Relaxed structures from a DFT study of interstitial H in amorphous InGaZnO4 of low density (5.53 g/cm³)

They can include metastable forms and reference structures, such as a clean host or a free molecule. Learned potentials proposed many of the starting structures, and made any amorphous part.

A periodic cell (Ga24HIn24O96Zn24, charge +1), relaxed in r2SCAN:
169
Lattice="13.0894 0 0 0 13.0894 0 0 0 13.0894" pbc="T T T"
In 1.11 0.279 0.064
O 7.676 2.214 0.104
Ga 9.452 2.467 0.086
O 8.009 9.548 0.149
Ga 4.033 0.852 0.178
Zn 3.647 4.14 0.204
O 9.774 6.919 0.225
O 9.662 4.317 0.279
In 9.744 10.792 0.334
O 11.628 12.011 0.322
In 13.014 10.305 0.52
O 4.666 2.477 0.803
O 1.831 3.605 0.805
Zn 11.486 7.592 0.789
O 4.282 10.476 0.829
O 13.03 6.204 0.933
O 5.36 8.001 1.002
Zn 5.801 11.69 1.062
O 1.514 8.934 1.295
Ga 6.452 2.101 1.358
Zn 2.597 11.026 1.412
O 2.931 0.085 1.463
O 10.407 1.856 1.53
O 11.253 9.47 1.485
Zn 7.266 8.626 1.599
O 0.145 1.142 1.655
O 4.217 5.282 1.89
In 9.297 5.696 1.943
Ga 5.605 6.483 2.039
O 9.282 12.057 1.97
O 6.138 0.37 2.076
O 7.439 6.665 2.097
O 0.831 11.471 2.059
In 11.223 0.023 2.181
Ga 1.044 2.645 2.18
Zn 4.72 9.335 2.438
O 6.561 10.454 2.406
O 12.716 3.708 2.746
Zn 4.174 3.47 2.833
Ga 11.023 2.897 2.921
O 6.162 3.184 2.855
O 10.99 6.851 2.905
In 12.905 5.767 2.968
Ga 8.08 11.294 3.088
Zn 1.654 8.688 3.205
Zn 2.7 0.422 3.369
O 9.862 4.234 3.374
O 3.132 9.953 3.358
O 2.405 2.398 3.467
In 11.132 9.701 3.539
O 1.531 6.794 3.648
O 4.883 7.433 3.615
O 9.014 9.808 3.618
Zn 3.321 6.17 3.67
O 11.66 11.719 3.739
Ga 5.889 0.209 3.846
Ga 0.379 11.461 3.797
O 11.315 1.386 3.959
O 0.297 9.653 4.406
O 4.255 12.786 4.441
O 3.765 4.439 4.548
O 7.373 12.334 4.503
Ga 6.657 3.219 4.595
O 1.626 12.412 4.721
Ga 10.94 6.776 4.815
O 8.3 2.486 5.007
O 7.482 7.74 4.981
O 12.453 5.775 5.073
Ga 5.704 8.134 5.143
In 3.513 10.882 5.139
O 5.887 1.595 5.186
Ga 8.818 8.932 5.229
Zn 2.353 3.331 5.329
O 10.672 8.553 5.261
O 6.431 4.801 5.417
O 5.377 9.915 5.433
In 9.487 4.048 5.567
O 9.477 6.058 5.565
Ga 11.357 1.263 5.784
Zn 1.179 6.364 5.758
In 8.021 0.706 5.995
Ga 4.638 5.327 6.012
O 3.079 6.551 6.1
O 11.109 3.064 6.218
Zn 6.769 10.953 6.222
Ga 0.712 9.587 6.283
O 9.954 0.28 6.49
In 4.569 0.739 6.59
O 2.699 1.78 6.556
In 7.569 6.237 6.569
O 5.524 6.967 6.616
O 2.529 9.662 6.558
O 8.339 10.004 6.596
O 1.315 4.393 6.707
O 12.854 1.158 6.832
O 0.321 7.881 6.78
In 1.288 12.88 6.784
O 13.024 11.114 7.012
O 3.376 12.159 6.968
O 6.48 12.702 7.075
In 12.5 3.996 7.336
H 2.666 2.257 7.421
O 4.328 4.239 7.408
O 8.587 4.483 7.589
Zn 3.791 7.594 7.569
O 11.621 5.788 8.069
O 8.46 7.301 8.098
Ga 12.218 7.529 8.065
Zn 2.61 4.731 8.212
Zn 8.892 9.179 8.272
Zn 9.599 0.207 8.438
In 3.383 10.662 8.415
O 8.052 1.404 8.519
O 11.045 8.905 8.519
O 4.703 9.081 8.476
In 11.504 11.084 8.475
O 4.987 1.311 8.668
Ga 6.562 0.349 8.839
O 9.397 11.256 8.751
O 1.391 0.095 8.915
In 9.674 5.858 8.887
Zn 12.834 1.182 8.992
Zn 4.869 3.351 9.018
Zn 8.065 3.328 9.101
O 12.272 3.01 9.192
O 2.804 6.515 9.158
O 11.283 0.047 9.271
O 2.9 3.053 9.295
O 1.724 10 9.4
O 0.019 7.475 9.744
Zn 1.865 8.194 9.843
In 3.001 1.106 9.921
O 6.434 3.997 9.888
Ga 5.795 8.718 9.919
O 7.624 9.109 10.033
O 3.63 12.105 10.049
O 6.616 12.113 10.061
O 9.603 4.218 10.318
O 5.342 6.991 10.385
O 12.23 10.82 10.434
In 1.088 11.644 10.526
Zn 0.012 5.797 10.595
In 8.404 11.036 10.576
Ga 11.213 3.269 10.674
O 10.221 6.882 10.699
In 11.575 8.763 10.689
Ga 3.48 6.323 10.938
Ga 6.193 5.434 11.003
Ga 5.09 11.726 11.106
O 5.247 9.91 11.236
O 0.114 0.408 11.294
O 9.922 9.658 11.518
In 11.191 12.944 11.455
O 12.148 4.553 11.627
O 10.521 1.925 11.711
O 1.671 5.737 11.722
O 7.76 6.086 11.692
O 2.954 8.015 11.664
O 4.502 5.038 11.818
In 8.54 8.078 11.817
Ga 9.594 5.479 11.929
O 9.259 12.293 11.925
O 2.765 1.145 11.983
O 12.683 8.501 12.431
O 1.477 11.338 12.558
O 5.313 12.777 12.589
Zn 4.346 8.981 12.684
Zn 0.469 4.537 12.96
In 1.367 7.45 12.998

A periodic cell (Ga24HIn24O96Zn24, charge +1), relaxed in HSE06:
169
Lattice="13.0894 0 0 0 13.0894 0 0 0 13.0894" pbc="T T T"
In 1.112 0.277 0.057
O 7.683 2.2 0.138
Ga 9.45 2.467 0.087
Ga 4.024 0.849 0.157
Zn 3.677 4.143 0.218
O 9.77 6.904 0.214
O 8.043 9.52 0.154
O 9.642 4.315 0.262
In 9.739 10.793 0.324
O 11.609 12.003 0.323
In 12.996 10.309 0.533
O 4.675 2.464 0.772
O 1.847 3.601 0.804
Zn 11.471 7.587 0.811
O 4.272 10.476 0.837
O 13.049 6.214 0.942
O 5.358 8.002 1.024
Zn 5.78 11.698 1.064
O 1.493 8.946 1.296
O 2.928 0.088 1.449
Ga 6.436 2.088 1.363
Zn 2.579 11.023 1.392
O 10.431 1.857 1.512
O 11.249 9.473 1.505
O 0.157 1.145 1.639
Zn 7.26 8.614 1.589
O 4.233 5.276 1.908
In 9.288 5.672 1.926
O 9.284 12.05 1.96
O 6.126 0.362 2.084
Ga 5.605 6.485 2.058
O 7.439 6.641 2.091
O 0.821 11.472 2.061
In 11.217 0.026 2.167
Ga 1.052 2.646 2.171
Zn 4.716 9.346 2.443
O 6.566 10.453 2.394
O 12.725 3.712 2.732
Ga 11.036 2.897 2.906
O 6.134 3.146 2.875
Zn 4.162 3.485 2.864
O 10.981 6.793 2.868
In 12.919 5.765 2.964
Ga 8.069 11.306 3.073
Zn 1.637 8.701 3.206
Zn 2.698 0.423 3.365
O 9.846 4.205 3.355
O 3.129 9.948 3.372
O 2.4 2.401 3.468
In 11.111 9.749 3.543
O 1.532 6.801 3.646
O 4.895 7.428 3.632
O 9.01 9.846 3.639
Zn 3.326 6.19 3.717
O 11.663 11.742 3.73
Ga 0.379 11.472 3.796
Ga 5.877 0.21 3.851
O 11.315 1.39 3.945
O 0.278 9.672 4.408
O 4.25 12.777 4.439
O 7.371 12.345 4.489
Ga 6.643 3.209 4.608
O 3.753 4.441 4.579
O 1.616 12.418 4.728
Ga 10.924 6.762 4.771
O 8.281 2.49 5.034
O 12.453 5.801 5.049
O 7.483 7.739 4.985
In 3.514 10.882 5.14
O 5.875 1.584 5.196
Ga 5.708 8.131 5.159
O 10.658 8.537 5.207
Ga 8.814 8.933 5.221
Zn 2.349 3.324 5.356
O 6.422 4.788 5.432
O 5.372 9.91 5.444
O 9.473 6.03 5.529
In 9.5 4.028 5.555
Ga 11.372 1.27 5.766
Zn 1.18 6.385 5.766
In 8.027 0.691 5.971
Ga 4.641 5.33 6.027
O 3.094 6.568 6.102
O 11.146 3.079 6.184
Zn 6.769 10.945 6.234
Ga 0.693 9.601 6.278
O 9.954 0.314 6.478
In 4.575 0.729 6.6
O 2.721 1.788 6.582
In 7.586 6.221 6.55
O 5.546 6.96 6.623
O 2.498 9.718 6.555
O 8.334 9.983 6.598
O 1.296 4.408 6.728
O 12.859 1.129 6.819
O 0.315 7.898 6.788
In 1.289 12.857 6.792
O 13.004 11.113 7.027
O 3.38 12.166 6.969
O 6.506 12.707 7.069
In 12.486 4.014 7.347
H 2.69 2.253 7.45
O 4.335 4.292 7.454
O 8.613 4.48 7.581
Zn 3.833 7.539 7.625
O 11.622 5.799 8.073
O 8.468 7.275 8.079
Ga 12.219 7.537 8.072
Zn 2.602 4.716 8.23
Zn 8.893 9.153 8.266
Zn 9.614 0.214 8.424
In 3.38 10.663 8.408
O 8.068 1.405 8.54
O 11.04 8.898 8.523
O 4.699 9.09 8.486
In 11.497 11.074 8.485
O 5.012 1.306 8.655
O 9.405 11.259 8.733
Ga 6.585 0.352 8.833
O 1.382 0.077 8.923
In 9.679 5.856 8.883
Zn 12.816 1.172 8.957
Zn 4.878 3.33 9.016
Zn 8.067 3.334 9.096
O 12.245 3.001 9.172
O 2.8 6.52 9.18
O 11.282 0.033 9.286
O 2.902 3.007 9.272
O 1.754 10.019 9.435
O 0.013 7.486 9.752
In 3.001 1.076 9.909
O 6.436 4.006 9.89
Zn 1.858 8.209 9.872
Ga 5.799 8.732 9.923
O 7.63 9.111 10.028
O 3.682 12.115 10.009
O 6.648 12.121 10.058
O 9.613 4.232 10.316
O 5.337 7.008 10.385
O 12.231 10.789 10.416
In 8.426 11.033 10.549
In 1.053 11.64 10.533
Zn 0.018 5.808 10.608
Ga 11.216 3.275 10.674
O 10.215 6.882 10.691
In 11.568 8.758 10.695
Ga 6.186 5.447 10.99
Ga 3.477 6.342 10.957
Ga 5.118 11.733 11.087
O 5.267 9.92 11.242
O 0.097 0.386 11.311
O 9.92 9.658 11.506
In 11.178 12.966 11.465
O 12.181 4.531 11.614
O 10.512 1.933 11.704
O 1.669 5.769 11.733
O 7.75 6.104 11.678
O 2.951 8.023 11.688
O 4.503 5.056 11.817
In 8.555 8.079 11.808
Ga 9.568 5.482 11.919
O 9.268 12.274 11.909
O 2.756 1.118 11.962
O 12.665 8.509 12.441
O 1.448 11.339 12.559
O 5.304 12.773 12.578
Zn 4.362 8.992 12.687
Zn 0.49 4.552 12.966
In 1.349 7.473 13.002

A periodic cell (Ga24HIn24O96Zn24, charge +1), relaxed in r2SCAN:
169
Lattice="13.0894 0 0 0 13.0894 0 0 0 13.0894" pbc="T T T"
In 1.127 0.279 0.061
O 7.684 2.236 0.115
Ga 9.462 2.467 0.106
Ga 4.052 0.831 0.177
Zn 3.645 4.104 0.184
O 9.774 6.916 0.212
O 8.017 9.538 0.159
O 9.682 4.316 0.277
In 9.744 10.79 0.34
O 11.631 12.008 0.324
In 13.015 10.304 0.528
O 4.68 2.461 0.784
O 1.83 3.591 0.783
Zn 11.477 7.6 0.785
O 4.29 10.481 0.827
O 13.019 6.207 0.936
O 5.371 7.995 1.003
Zn 5.816 11.689 1.085
O 1.506 8.928 1.314
Ga 6.456 2.102 1.363
Zn 2.602 11.025 1.418
O 2.939 0.071 1.452
O 11.254 9.472 1.49
O 0.152 1.138 1.648
O 10.409 1.849 1.551
Zn 7.278 8.616 1.609
O 4.225 5.248 1.867
In 9.305 5.685 1.932
Ga 5.614 6.462 2.015
O 9.294 12.058 1.976
O 6.17 0.371 2.085
O 7.443 6.646 2.088
O 0.836 11.46 2.067
In 11.244 0.019 2.189
Ga 1.067 2.634 2.179
Zn 4.72 9.33 2.422
O 6.572 10.444 2.416
O 12.732 3.699 2.732
Ga 11.043 2.89 2.935
O 6.145 3.191 2.859
Zn 4.152 3.421 2.85
O 10.967 6.86 2.886
In 12.885 5.759 2.956
Ga 8.09 11.299 3.094
Zn 1.659 8.678 3.218
Zn 2.728 0.422 3.383
O 2.459 2.389 3.417
O 9.887 4.238 3.38
O 3.148 9.922 3.369
Zn 3.295 6.085 3.516
In 11.139 9.703 3.542
O 4.864 7.372 3.591
O 9.023 9.812 3.616
O 1.542 6.772 3.654
O 11.678 11.712 3.749
Ga 0.396 11.444 3.812
Ga 5.911 0.197 3.854
O 11.346 1.381 3.973
O 0.325 9.64 4.432
O 4.281 12.75 4.405
O 7.391 12.325 4.517
Ga 6.67 3.207 4.59
O 3.732 4.46 4.568
O 1.664 12.372 4.717
Ga 10.912 6.783 4.792
O 7.515 7.715 4.931
O 8.316 2.486 4.999
O 12.426 5.792 5.034
Ga 5.748 8.129 5.045
In 3.528 10.878 5.14
O 5.908 1.586 5.19
Ga 8.818 8.941 5.224
O 10.669 8.556 5.26
O 5.393 9.89 5.399
Zn 2.458 3.253 5.489
O 6.425 4.771 5.45
In 9.504 4.044 5.575
O 9.478 6.054 5.582
Zn 1.123 6.373 5.7
Ga 11.359 1.256 5.8
In 8.008 0.715 6.01
Ga 4.644 5.34 5.986
O 11.117 3.06 6.232
Zn 6.745 10.955 6.238
O 2.994 6.503 6.277
Ga 0.75 9.588 6.313
O 9.945 0.275 6.486
O 2.679 1.658 6.495
O 5.493 6.989 6.527
In 4.521 0.772 6.577
In 7.562 6.238 6.554
O 2.599 9.564 6.572
O 8.302 9.974 6.602
O 1.284 4.409 6.712
O 0.322 7.882 6.784
In 1.378 13.012 6.754
O 12.822 1.145 6.89
O 0.004 11.126 7.025
O 3.425 12.102 6.961
O 6.454 12.709 7.077
Zn 3.781 7.909 7.319
In 12.517 3.936 7.389
O 4.236 4.258 7.397
O 8.582 4.473 7.585
Zn 2.616 5.247 7.913
O 11.628 5.763 8.071
O 8.43 7.282 8.099
Ga 12.216 7.51 8.061
Zn 8.905 9.157 8.263
Zn 9.614 0.198 8.431
H 2.644 2.826 8.374
O 4.786 9.149 8.443
In 11.535 11.076 8.445
O 8.056 1.398 8.504
O 11.039 8.888 8.504
In 3.423 10.697 8.459
O 4.992 1.338 8.699
O 9.424 11.242 8.72
Ga 6.561 0.349 8.833
O 1.437 0.061 8.938
Zn 4.89 3.388 8.941
In 9.674 5.848 8.873
Zn 12.861 1.138 9.038
Zn 8.075 3.319 9.101
O 12.297 2.973 9.237
O 2.78 6.605 9.243
O 11.284 0.031 9.291
O 2.856 2.99 9.314
O 1.753 10.02 9.405
O 0.011 7.478 9.745
In 3.075 0.997 9.927
O 6.428 4.008 9.86
Zn 1.86 8.225 9.857
Ga 5.823 8.706 9.902
O 7.652 9.101 10.024
O 3.724 12.072 10.077
O 6.667 12.119 10.06
O 9.606 4.207 10.313
O 5.35 7 10.406
O 12.224 10.793 10.415
In 1.055 11.629 10.532
Zn 0.044 5.798 10.597
In 8.452 11.027 10.551
Ga 11.218 3.268 10.692
O 10.206 6.879 10.685
In 11.566 8.747 10.683
Ga 6.192 5.433 10.997
Ga 3.48 6.34 10.968
Ga 5.18 11.699 11.134
O 5.296 9.885 11.244
O 0.112 0.403 11.296
O 9.928 9.651 11.527
In 11.184 12.952 11.47
O 12.144 4.571 11.626
O 10.528 1.926 11.732
O 7.758 6.072 11.698
O 2.959 8.025 11.706
O 4.497 5.016 11.798
O 1.675 5.736 11.753
In 8.536 8.073 11.817
Ga 9.597 5.475 11.921
O 9.259 12.286 11.928
O 2.795 1.142 11.969
O 12.681 8.504 12.431
O 1.477 11.336 12.557
O 5.356 12.771 12.603
Zn 4.362 8.983 12.684
Zn 0.458 4.537 12.968
In 1.361 7.453 13.009

A periodic cell (Ga24HIn24O96Zn24, charge +1), relaxed in HSE06:
169
Lattice="13.0894 0 0 0 13.0894 0 0 0 13.0894" pbc="T T T"
In 1.13 0.271 0.059
Ga 9.463 2.471 0.103
Ga 4.046 0.821 0.166
O 7.693 2.232 0.152
Zn 3.665 4.099 0.192
O 9.766 6.906 0.201
O 8.047 9.518 0.16
O 9.671 4.319 0.255
In 9.74 10.793 0.329
O 11.614 12.001 0.326
In 12.997 10.306 0.542
O 4.69 2.444 0.758
O 1.842 3.579 0.784
Zn 11.461 7.595 0.806
O 4.283 10.477 0.834
O 13.031 6.214 0.95
O 5.373 7.993 1.009
Zn 5.799 11.691 1.093
O 1.486 8.938 1.321
O 2.94 0.062 1.444
Ga 6.443 2.09 1.371
Zn 2.585 11.017 1.398
O 10.438 1.848 1.526
O 11.248 9.475 1.512
O 0.165 1.133 1.637
Zn 7.271 8.605 1.591
O 4.237 5.24 1.884
In 9.297 5.662 1.914
Ga 5.616 6.46 2.014
O 9.298 12.05 1.968
O 6.163 0.363 2.098
O 7.443 6.62 2.075
O 0.826 11.457 2.07
In 11.24 0.018 2.178
Ga 1.077 2.628 2.172
Zn 4.713 9.333 2.421
O 6.58 10.438 2.409
O 12.741 3.697 2.72
Ga 11.054 2.886 2.917
O 6.118 3.154 2.883
Zn 4.137 3.426 2.88
O 10.955 6.803 2.853
In 12.894 5.75 2.953
Ga 8.081 11.312 3.084
Zn 1.645 8.686 3.225
Zn 2.73 0.419 3.382
O 2.46 2.382 3.411
O 9.871 4.206 3.357
O 3.148 9.911 3.386
Zn 3.303 6.089 3.528
In 11.12 9.749 3.547
O 4.877 7.37 3.588
O 9.023 9.855 3.646
O 1.544 6.77 3.652
O 11.687 11.731 3.744
Ga 0.401 11.447 3.812
Ga 5.904 0.198 3.864
O 11.338 1.379 3.957
O 0.318 9.654 4.441
O 4.281 12.738 4.406
O 7.389 12.335 4.51
Ga 6.654 3.197 4.608
O 3.717 4.468 4.596
Ga 10.892 6.768 4.75
O 1.663 12.365 4.726
O 7.529 7.711 4.922
O 8.296 2.489 5.025
O 12.422 5.813 5.011
Ga 5.767 8.121 5.031
In 3.532 10.876 5.139
O 5.898 1.573 5.205
O 10.661 8.539 5.21
Ga 8.82 8.942 5.221
O 5.387 9.873 5.408
Zn 2.459 3.267 5.547
O 6.41 4.754 5.478
O 9.47 6.023 5.542
In 9.518 4.021 5.562
Zn 1.116 6.392 5.699
Ga 11.367 1.258 5.78
In 8.005 0.705 6
Ga 4.639 5.341 6.01
O 11.157 3.071 6.192
Zn 6.743 10.941 6.25
O 2.995 6.52 6.295
Ga 0.745 9.595 6.314
O 9.938 0.308 6.474
O 2.685 1.64 6.494
In 7.576 6.222 6.53
O 5.503 6.986 6.509
In 4.521 0.762 6.588
O 2.593 9.583 6.57
O 8.293 9.947 6.607
O 1.265 4.43 6.743
O 0.319 7.894 6.798
In 1.387 13.005 6.757
O 12.816 1.1 6.873
O -0.001 11.114 7.049
O 3.429 12.097 6.959
O 6.471 12.706 7.076
Zn 3.803 7.971 7.253
In 12.495 3.967 7.394
O 4.207 4.266 7.415
O 8.612 4.468 7.574
Zn 2.614 5.295 7.921
O 11.615 5.78 8.063
O 8.424 7.253 8.08
Ga 12.216 7.517 8.073
Zn 8.902 9.128 8.262
Zn 9.627 0.2 8.417
H 2.639 2.862 8.435
O 4.786 9.171 8.441
O 8.065 1.398 8.513
O 11.028 8.878 8.507
In 3.433 10.717 8.472
In 11.53 11.059 8.454
O 5.006 1.339 8.68
O 9.434 11.245 8.7
Ga 6.572 0.354 8.828
O 1.435 0.056 8.947
Zn 4.891 3.382 8.943
In 9.673 5.849 8.868
Zn 12.837 1.127 8.994
Zn 8.076 3.325 9.089
O 12.265 2.963 9.205
O 11.282 0.011 9.309
O 2.723 6.585 9.308
O 2.882 2.975 9.368
O 1.797 10.045 9.447
O 6.431 4.031 9.846
O 0.001 7.487 9.758
In 3.072 0.982 9.926
Zn 1.858 8.243 9.882
Ga 5.822 8.716 9.898
O 7.654 9.106 10.018
O 3.792 12.102 10.041
O 6.705 12.136 10.064
O 9.616 4.225 10.312
O 5.337 7.016 10.4
O 12.232 10.75 10.391
In 8.479 11.026 10.524
In 1.017 11.628 10.539
Zn 0.112 5.799 10.601
Ga 11.226 3.284 10.687
O 10.187 6.886 10.675
In 11.559 8.732 10.693
Ga 6.184 5.451 10.982
Ga 3.474 6.353 11
Ga 5.217 11.711 11.122
O 5.306 9.898 11.236
O 0.097 0.38 11.315
O 9.927 9.654 11.514
In 11.172 12.984 11.483
O 12.201 4.551 11.596
O 10.522 1.943 11.72
O 7.744 6.093 11.686
O 2.952 8.033 11.734
O 4.509 5.038 11.812
O 1.689 5.757 11.806
In 8.547 8.078 11.806
Ga 9.565 5.484 11.909
O 9.271 12.272 11.911
O 2.787 1.107 11.961
O 12.664 8.512 12.447
O 1.447 11.332 12.558
O 5.353 12.765 12.602
Zn 4.375 8.995 12.678
Zn 0.473 4.547 12.983
In 1.343 7.476 13.022

A periodic cell (Ga24HIn24O96Zn24, charge +1), relaxed in r2SCAN:
169
Lattice="13.0894 0 0 0 13.0894 0 0 0 13.0894" pbc="T T T"
In 1.08 0.287 0.021
Ga 4.004 0.813 0.05
Ga 9.523 2.494 0.101
O 8.015 9.524 0.12
Zn 3.632 4.121 0.203
O 9.8 6.935 0.267
In 9.74 10.783 0.289
O 11.611 11.998 0.287
O 9.67 4.325 0.362
O 4.723 2.45 0.508
In 13.015 10.308 0.507
O 1.812 3.569 0.72
Zn 11.52 7.608 0.786
O 4.256 10.48 0.798
O 13.025 6.211 0.966
O 5.308 7.975 1.004
Zn 5.804 11.672 0.967
Ga 6.445 2.122 1.119
O 1.481 8.925 1.296
O 2.915 0.11 1.386
Zn 2.589 11.069 1.401
Zn 7.211 8.583 1.521
O 11.254 9.469 1.478
O 0.093 1.161 1.614
O 10.336 1.809 1.561
O 6.245 0.404 1.909
O 4.177 5.248 1.928
O 9.271 12.045 1.917
In 9.296 5.758 1.988
O 0.816 11.484 2.045
Ga 1.069 2.633 2.131
Ga 5.548 6.463 2.062
O 7.397 6.649 2.09
In 11.224 13.069 2.162
O 6.548 10.432 2.328
Zn 4.693 9.341 2.41
O 6.147 3.171 2.681
O 12.739 3.696 2.728
Ga 11.068 2.866 2.889
Zn 4.128 3.489 2.871
In 12.892 5.756 3.011
O 11.002 6.888 2.977
Ga 8.067 11.253 3.009
Zn 1.633 8.669 3.205
Zn 2.714 0.443 3.338
O 2.468 2.405 3.343
O 9.921 4.232 3.312
O 3.115 9.913 3.341
In 11.148 9.655 3.544
O 4.868 7.423 3.637
O 9.037 9.843 3.646
Ga 5.867 0.21 3.671
O 1.493 6.788 3.708
O 11.644 11.701 3.724
Ga 0.368 11.449 3.79
Zn 3.301 6.202 3.854
O 11.259 1.375 3.976
O 4.273 12.691 4.21
Ga 6.624 3.203 4.445
O 0.248 9.635 4.39
O 7.331 12.31 4.383
O 3.76 4.396 4.622
O 1.643 12.383 4.677
O 8.273 2.482 4.875
Ga 10.939 6.784 4.886
O 7.473 7.771 4.947
O 5.856 1.577 5.026
O 12.424 5.733 5.145
Ga 5.687 8.153 5.15
In 3.511 10.899 5.095
Ga 8.788 8.983 5.244
O 10.631 8.553 5.316
In 9.507 4.003 5.409
O 6.442 4.752 5.366
Zn 2.443 3.273 5.526
O 9.447 6.001 5.527
O 5.38 9.931 5.461
In 8.057 0.636 5.742
Ga 11.344 1.29 5.809
Zn 1.177 6.375 5.836
Ga 4.67 5.276 6.056
O 3.109 6.55 6.072
O 11.081 3.09 6.233
Ga 0.66 9.617 6.289
Zn 6.713 10.99 6.329
O 2.706 1.621 6.36
In 7.57 6.254 6.481
O 2.479 9.688 6.504
O 9.884 0.411 6.575
In 4.577 0.838 6.565
O 5.545 6.937 6.603
O 8.263 9.971 6.657
In 1.402 13.029 6.705
O 12.838 1.169 6.82
O 1.325 4.445 6.811
O 0.246 7.897 6.784
O 3.521 12.138 6.908
O 13.001 11.167 6.977
O 6.611 12.845 7.06
In 12.464 4.085 7.31
O 4.401 4.237 7.502
O 8.547 4.423 7.508
Zn 3.817 7.503 7.621
H 7.997 3.754 7.939
Ga 12.104 7.534 8.045
O 11.466 5.803 8.066
O 8.443 7.19 8.098
Zn 2.623 4.571 8.316
Zn 8.885 9.093 8.284
In 3.347 10.635 8.336
In 11.466 11.168 8.409
Zn 9.503 0.319 8.533
O 10.977 8.942 8.514
O 4.686 9.057 8.453
O 4.998 1.344 8.668
O 9.375 11.339 8.719
O 1.397 0.154 8.863
Ga 6.563 0.368 8.88
Zn 12.816 1.218 8.918
In 9.553 5.736 8.998
Zn 4.983 3.379 9.133
O 2.786 6.506 9.148
O 11.259 0.117 9.233
O 8.04 1.403 9.217
O 12.266 3.069 9.181
O 1.691 9.992 9.362
O 3.07 3.227 9.657
O 13.05 7.481 9.7
In 3.001 1.177 9.818
Zn 1.83 8.183 9.79
Ga 5.787 8.701 9.889
O 6.523 11.978 9.934
O 7.629 9.084 9.991
O 3.56 12.081 9.988
O 6.504 3.949 10.147
O 5.348 6.964 10.326
O 12.224 10.89 10.375
O 9.534 4.157 10.484
In 8.369 11.047 10.513
In 1.128 11.689 10.475
Zn 13.029 5.835 10.607
In 11.602 8.841 10.649
Zn 7.936 2.755 10.691
Ga 11.229 3.264 10.676
O 10.2 6.852 10.717
Ga 3.445 6.322 10.925
Ga 5.02 11.664 11.024
Ga 6.176 5.488 11.113
O 5.242 9.86 11.23
O 0.082 0.426 11.262
In 11.189 12.893 11.39
O 9.92 9.67 11.474
O 2.926 8.017 11.638
O 10.494 1.915 11.688
O 12.08 4.587 11.656
O 1.612 5.758 11.697
O 7.768 6.104 11.776
In 8.562 8.079 11.78
O 2.718 1.052 11.879
O 4.489 5.163 11.927
O 9.235 12.288 11.88
Ga 9.641 5.5 12.014
O 12.676 8.505 12.399
O 1.449 11.338 12.523
O 5.308 12.738 12.485
Zn 4.305 8.968 12.672
O 7.706 2.316 12.858
Zn 0.453 4.563 12.953
In 1.359 7.455 12.989
